Relaxed structures: P-43m Cu3VSe4(100) on C2/m Al2O3(100)

2 cells of Cu3VSe4(100) on 4 of Al2O3(100), with [011] along [021]; the film is strained by +4.7% and +1.1% in the plane and −1.4% along its normal. The learned potential PET-MAD placed the film on the substrate, for up to three pairs of terminations. DFT then relaxed up to 6 Å on each side of the interface, with the rest of the substrate held and the rest of the film rigid, and the same atoms of each slab alone.

The interface (64 Al, 24 Cu, 96 O, 32 Se and 8 V atoms), relaxed in r2SCAN+rVV10:
224
Lattice="5.8057 5.6097 0 -5.8057 5.6097 0 0 0 57.6" pbc="T T F"
O -4.355 4.311 6.703
O -1.452 4.311 6.703
O 1.451 4.311 6.703
O 4.354 4.311 6.703
O -4.354 6.749 6.678
O -1.451 6.749 6.678
O 1.452 6.749 6.678
O 4.355 6.749 6.678
Al -2.903 5.534 6.937
Al 0 5.534 6.937
Al 2.903 5.534 6.937
Al 0 11.144 6.937
Al -1.451 2.719 7.517
Al 1.452 2.719 7.517
Al -1.451 8.329 7.517
Al 1.452 8.329 7.517
O 0.001 2.703 8.532
O -2.902 8.312 8.532
O 0.001 8.312 8.532
O 2.903 8.312 8.532
O -2.902 5.559 8.756
O 0.001 5.559 8.756
O 2.904 5.559 8.756
O 0.001 11.168 8.756
Al -4.354 5.522 9.722
Al -1.451 5.522 9.722
Al 1.452 5.522 9.722
Al 4.355 5.522 9.722
Al 0.001 2.798 10.414
Al -2.902 8.408 10.414
Al 0.001 8.408 10.414
Al 2.904 8.408 10.414
O -1.451 3.965 10.506
O 1.452 3.965 10.506
O -1.451 9.575 10.506
O 1.452 9.575 10.506
O -1.451 1.454 10.611
O 1.452 1.454 10.611
O -1.451 7.064 10.611
O 1.452 7.064 10.611
O 0 2.636 12.36
O -2.903 8.245 12.36
O 0 8.245 12.36
O 2.903 8.245 12.36
O 0 0.106 12.488
O -2.903 5.715 12.488
O 0 5.715 12.488
O 2.903 5.715 12.488
Al -4.354 6.894 12.53
Al -1.451 6.894 12.53
Al 1.451 6.894 12.53
Al 4.354 6.894 12.53
Al -2.903 4.162 13.298
Al 0 4.162 13.298
Al 2.903 4.162 13.298
Al 0 9.772 13.298
O -1.451 4.113 14.279
O 1.451 4.113 14.279
O -1.451 9.723 14.279
O 1.451 9.723 14.279
O -1.451 1.406 14.388
O 1.451 1.406 14.388
O -1.451 7.016 14.388
O 1.451 7.016 14.388
Al 0 1.357 15.37
Al -2.903 6.966 15.37
Al 0 6.966 15.37
Al 2.903 6.966 15.37
Al -4.354 4.235 16.138
Al -1.451 4.235 16.138
Al 1.451 4.235 16.138
Al 4.354 4.235 16.138
O -2.903 5.413 16.18
O 0 5.413 16.18
O 2.903 5.413 16.18
O 0 11.023 16.18
O -2.903 2.883 16.308
O 0 2.883 16.308
O 2.903 2.883 16.308
O 0 8.493 16.308
O -1.451 4.061 18.061
O 1.451 4.061 18.061
O -1.451 9.671 18.061
O 1.451 9.671 18.061
O -1.451 1.531 18.189
O 1.451 1.531 18.189
Al 0 2.709 18.231
O -1.451 7.141 18.189
O 1.451 7.141 18.189
Al -2.903 8.319 18.231
Al 0 8.319 18.231
Al 2.903 8.319 18.231
Al -4.354 5.587 18.999
Al -1.451 5.587 18.999
Al 1.451 5.587 18.999
Al 4.354 5.587 18.999
O -2.903 5.538 19.981
O 0 5.538 19.981
O 2.903 5.538 19.981
O 0 11.148 19.981
O -2.903 2.831 20.09
O 0 2.831 20.09
O 2.903 2.831 20.09
O 0 8.441 20.09
Al -1.451 2.782 21.072
Al 1.451 2.782 21.072
Al -1.451 8.392 21.072
Al 1.451 8.392 21.072
Al 0 0.05 21.84
Al -2.903 5.66 21.84
Al 0 5.66 21.84
Al 2.903 5.66 21.84
O -4.354 6.838 21.882
O -1.451 6.838 21.882
O 1.451 6.838 21.882
O 4.354 6.838 21.882
O -4.354 4.308 22.01
O -1.451 4.308 22.01
O 1.451 4.308 22.01
O 4.354 4.308 22.01
O -2.903 5.484 23.765
O 0.002 5.486 23.771
O 2.898 5.486 23.768
O 0.001 11.093 23.763
O -2.903 2.967 23.881
O 0.001 2.975 23.88
O 2.899 2.971 23.876
O 0.002 8.578 23.891
Al -1.455 9.747 23.947
Al 1.455 9.748 23.949
Al -1.452 4.14 23.959
Al 1.451 4.144 23.961
Al 0.004 1.416 24.655
Al -2.904 7.025 24.662
Al 0.008 7.019 24.684
Al 2.891 7.023 24.674
O -4.357 6.986 25.634
O -1.456 6.992 25.631
O 4.358 6.983 25.621
O 1.453 6.99 25.664
O -4.348 4.243 25.826
O -1.453 4.231 25.841
O 1.452 4.231 25.848
O 4.346 4.242 25.822
Al -0.003 9.777 26.795
Al -2.905 4.233 26.852
Al -0.004 4.216 26.857
Al 2.907 4.234 26.855
Al -1.493 1.452 27.424
Al 1.489 1.448 27.457
Al -1.447 7.009 27.455
Al 1.443 7.007 27.53
O -0.006 2.607 27.648
O 0 0.148 27.665
O -2.91 5.808 27.681
O -0.013 5.791 27.673
O 2.928 5.806 27.687
O -0.012 8.242 27.665
O -2.888 8.259 27.665
O 2.896 8.261 27.663
Cu -5.741 5.551 29.579
Se 1.442 6.921 30.632
Se -1.287 4.266 30.666
Se -4.321 6.95 30.758
Se -1.345 9.815 30.782
Cu 0.021 2.798 32.031
Cu -2.797 5.529 32.044
V 0.072 5.585 31.971
Cu 2.943 5.649 32.025
Cu 0.136 8.364 32.025
V -5.734 5.577 32.094
Se 1.46 4.24 33.327
Se -1.301 6.939 33.336
Se -1.322 1.334 33.386
Se -4.332 4.223 33.389
Cu 0.079 5.585 34.744
Cu -5.729 5.586 34.78
Se -1.308 4.226 36.162
Se -4.343 6.943 36.163
Se 1.463 6.943 36.163
Se -1.308 9.836 36.162
Cu 0.074 2.779 37.5
V -5.727 5.584 37.487
Cu -2.825 5.582 37.48
V 0.079 5.584 37.487
Cu 2.981 5.582 37.48
Cu 0.074 8.389 37.5
Se -1.32 1.321 38.812
Se -4.332 4.236 38.815
Se 1.474 4.236 38.815
Se -1.32 6.931 38.812
Cu -5.73 5.584 40.22
Cu 0.076 5.584 40.22
Se -1.308 4.226 41.631
Se -4.343 6.943 41.632
Se 1.463 6.943 41.632
Se -1.308 9.836 41.631
Cu -2.825 5.582 42.948
Cu 2.981 5.582 42.948
Cu 0.074 2.779 42.968
V -5.727 5.584 42.956
V 0.079 5.584 42.956
Cu 0.074 8.389 42.968
Se -1.32 1.321 44.281
Se -4.332 4.236 44.283
Se 1.474 4.236 44.283
Se -1.32 6.931 44.281
Cu -5.73 5.584 45.689
Cu 0.076 5.584 45.689
Se -1.311 4.232 47.095
Se -4.343 6.938 47.115
Se 1.47 6.936 47.091
Se -1.304 9.839 47.119
Cu 0.041 2.765 48.441
Cu -2.849 5.548 48.432
V 0.082 5.585 48.379
Cu 3.01 5.631 48.43
Cu 0.123 8.405 48.443
V -5.724 5.583 48.473
Se 1.505 4.207 49.747
Se -1.342 6.966 49.743
Se -1.279 1.295 49.783
Se -4.36 4.261 49.782
Cu 0.075 5.582 50.891

The strained slab of P-43m Cu3VSe4(100) alone (24 Cu, 32 Se and 8 V atoms), relaxed in r2SCAN+rVV10:
64
Lattice="5.8057 5.6097 0 -5.8057 5.6097 0 0 0 34.56" pbc="T T F"
Cu -5.73 5.567 6.626
Se -1.287 4.254 7.725
Se 1.432 6.891 7.726
Se -4.311 6.95 7.77
Se -1.351 9.802 7.771
V 0.073 5.572 9.041
Cu 0.029 2.783 9.073
Cu -2.801 5.528 9.086
V -5.733 5.572 9.127
Cu 2.948 5.615 9.085
Cu 0.117 8.362 9.075
Se -1.319 1.317 10.42
Se -4.341 4.219 10.421
Se 1.459 4.212 10.396
Se -1.313 6.932 10.397
Cu -5.729 5.578 11.823
Cu 0.078 5.577 11.8
Se -1.308 4.22 13.217
Se -4.343 6.936 13.218
Se 1.463 6.936 13.218
Se -1.308 9.829 13.217
V -5.727 5.577 14.542
Cu -2.825 5.576 14.534
V 0.079 5.577 14.542
Cu 2.981 5.576 14.534
Cu 0.074 2.773 14.554
Cu 0.075 8.382 14.554
Se -1.32 1.314 15.866
Se -4.331 4.229 15.869
Se 1.474 4.229 15.869
Se -1.32 6.924 15.866
Cu -5.73 5.578 17.275
Cu 0.076 5.578 17.275
Se -1.308 4.22 18.685
Se -4.343 6.936 18.686
Se 1.463 6.936 18.686
Se -1.308 9.829 18.685
Cu 0.074 2.773 20.023
V -5.727 5.577 20.01
Cu -2.825 5.576 20.003
V 0.079 5.577 20.01
Cu 2.981 5.576 20.003
Cu 0.075 8.382 20.023
Se -1.32 1.314 21.335
Se -4.331 4.229 21.338
Se 1.474 4.229 21.338
Se -1.32 6.924 21.335
Cu -5.73 5.578 22.743
Cu 0.076 5.578 22.743
Se -1.311 4.226 24.15
Se 1.47 6.93 24.145
Se -4.342 6.931 24.169
Se -1.304 9.832 24.173
V 0.082 5.578 25.433
Cu 0.042 2.758 25.495
Cu -2.849 5.542 25.486
V -5.723 5.577 25.527
Cu 3.01 5.624 25.485
Cu 0.123 8.399 25.497
Se -1.278 1.288 26.837
Se 1.505 4.2 26.801
Se -4.36 4.255 26.837
Se -1.341 6.959 26.797
Cu 0.075 5.576 27.945
